Relaxed surfaces of SrPd6Ga4 (P-6m2)

Miller indices refer to the conventional cell with roughly a = 7.4 Å, c = 4.0 Å. A slab's termination, or an adsorbate's site, needn't be the most stable one. Unless it was free, the lattice is the bulk crystal's, which may come from another functional.

A (20-21) slab with S added as an adsorbate (Ga16Pd24SSr4), relaxed in RPBE with the first 22 atoms held:
45
Lattice="7.4565 0 0 3.7283 10.3548 0 0 0 24.5927" pbc="T T F"
Ga 7.457 2.983 6.554
Ga 5.131 8.785 6.987
Ga 9.782 8.785 6.987
Sr 7.457 6.377 7.112
Pd 1.465 1.011 7.174
Pd 5.991 1.011 7.174
Pd 2.233 3.92 7.498
Pd 5.224 3.92 7.498
Pd 3.728 6.592 7.609
Ga 3.728 1.822 7.975
Pd 7.457 9.507 7.973
Ga 3.728 10.308 8.974
Ga 2.262 5.56 9.512
Ga 5.195 5.56 9.512
Pd 5.223 8.208 9.587
Pd 9.69 8.208 9.587
Sr 7.457 3.164 9.753
Pd 2.254 0.77 9.998
Pd 5.202 0.77 9.998
Pd 3.728 3.43 10.087
Pd 7.457 6.369 10.526
Ga 7.457 9.012 10.595
Ga 3.719 7.145 11.574
Ga 2.284 2.402 12.004
Ga 5.155 2.405 12.004
Pd 5.218 5.043 12.095
Pd 2.266 5.052 12.099
Sr 11.176 10.332 12.288
Pd 5.965 7.959 12.547
Pd 3.724 0.23 12.596
Pd 8.926 7.96 12.594
Pd 7.445 3.216 12.928
Ga 7.46 5.836 13.074
Ga 3.776 3.985 14.146
Pd 2.257 1.891 14.498
Pd 5.25 1.881 14.481
Ga 6.038 9.656 14.644
Ga 8.86 9.638 14.672
Pd 8.943 4.754 14.904
Pd 6.069 4.764 15.049
Pd 7.449 7.501 15.051
Pd 7.455 0.11 15.315
Sr 3.755 7.176 15.325
Ga 7.48 2.655 15.493
S 6.222 6.421 16.733

A (20-21) slab with S added as an adsorbate (Ga16Pd24SSr4), relaxed in RPBE with the first 22 atoms held:
45
Lattice="7.4565 0 0 3.7283 10.3548 0 0 0 24.5927" pbc="T T F"
Ga 7.457 2.712 6.482
Pd 7.457 0.127 6.751
Pd 6.016 4.791 7.111
Pd 8.897 4.791 7.111
Sr 3.728 7.155 7.112
Pd 7.457 7.502 7.071
Ga 6.063 9.658 7.42
Ga 8.85 9.658 7.42
Pd 2.218 1.887 7.554
Pd 5.239 1.887 7.554
Ga 3.728 3.963 7.906
Pd 7.457 3.205 9.043
Ga 7.457 5.849 8.974
Pd 3.728 0.266 9.482
Pd 5.982 7.961 9.571
Pd 8.931 7.961 9.571
Sr 0 0 9.815
Pd 2.234 5.044 9.982
Pd 5.223 5.044 9.982
Ga 2.262 2.396 10.057
Ga 5.195 2.396 10.057
Ga 3.728 7.144 10.595
Ga 7.468 9.015 11.495
Pd 7.475 6.37 11.617
Pd 5.195 0.766 12.047
Pd 3.694 3.441 11.998
Pd 2.276 0.783 12.063
Sr 7.475 3.17 12.414
Pd 5.246 8.226 12.442
Pd 9.697 8.206 12.459
Ga 2.272 5.573 12.611
Ga 5.228 5.581 12.597
Ga 3.745 10.294 13.029
Ga 3.745 1.82 14.055
Pd 7.471 9.531 14.102
Pd 5.222 3.912 14.549
Pd 3.785 6.663 14.471
Pd 2.372 3.942 14.62
Pd 6.009 0.992 14.843
Pd 1.438 1.058 14.85
Ga 5.149 8.843 15.061
Ga 9.784 8.796 15.059
Sr 7.417 6.361 15.195
Ga 7.247 2.94 15.777
S 8.783 4.274 16.751

A (20-21) slab with S added as an adsorbate (Ga16Pd24SSr4), relaxed in RPBE with the first 22 atoms held:
45
Lattice="7.4565 0 0 3.7283 10.3548 0 0 0 24.5927" pbc="T T F"
Ga 7.457 2.983 6.554
Ga 5.131 8.785 6.987
Ga 9.782 8.785 6.987
Sr 7.457 6.377 7.112
Pd 1.465 1.011 7.174
Pd 5.991 1.011 7.174
Pd 2.233 3.92 7.498
Pd 5.224 3.92 7.498
Pd 3.728 6.592 7.609
Ga 3.728 1.822 7.975
Pd 7.457 9.507 7.973
Ga 3.728 10.308 8.974
Ga 2.262 5.56 9.512
Ga 5.195 5.56 9.512
Pd 5.223 8.208 9.587
Pd 9.69 8.208 9.587
Sr 7.457 3.164 9.753
Pd 2.254 0.77 9.998
Pd 5.202 0.77 9.998
Pd 3.728 3.43 10.087
Pd 7.457 6.369 10.526
Ga 7.457 9.012 10.595
Ga 3.728 7.137 11.556
Ga 2.294 2.4 12.002
Ga 5.162 2.4 12.002
Pd 2.256 5.035 12.122
Pd 5.201 5.035 12.122
Sr 3.728 10.334 12.294
Pd 3.728 0.23 12.603
Pd 5.972 7.966 12.556
Pd 8.941 7.966 12.556
Pd 7.457 3.23 12.94
Ga 7.457 5.832 13.06
Ga 3.728 3.975 14.173
Pd 2.229 1.883 14.488
Pd 5.227 1.883 14.488
Ga 6.05 9.649 14.677
Ga 8.863 9.649 14.677
Pd 6.026 4.784 15.035
Pd 8.887 4.784 15.035
Pd 7.457 7.518 15.015
Sr 3.728 7.137 15.167
Pd 7.457 0.067 15.339
Ga 7.457 2.607 15.478
S 7.457 5.873 16.686
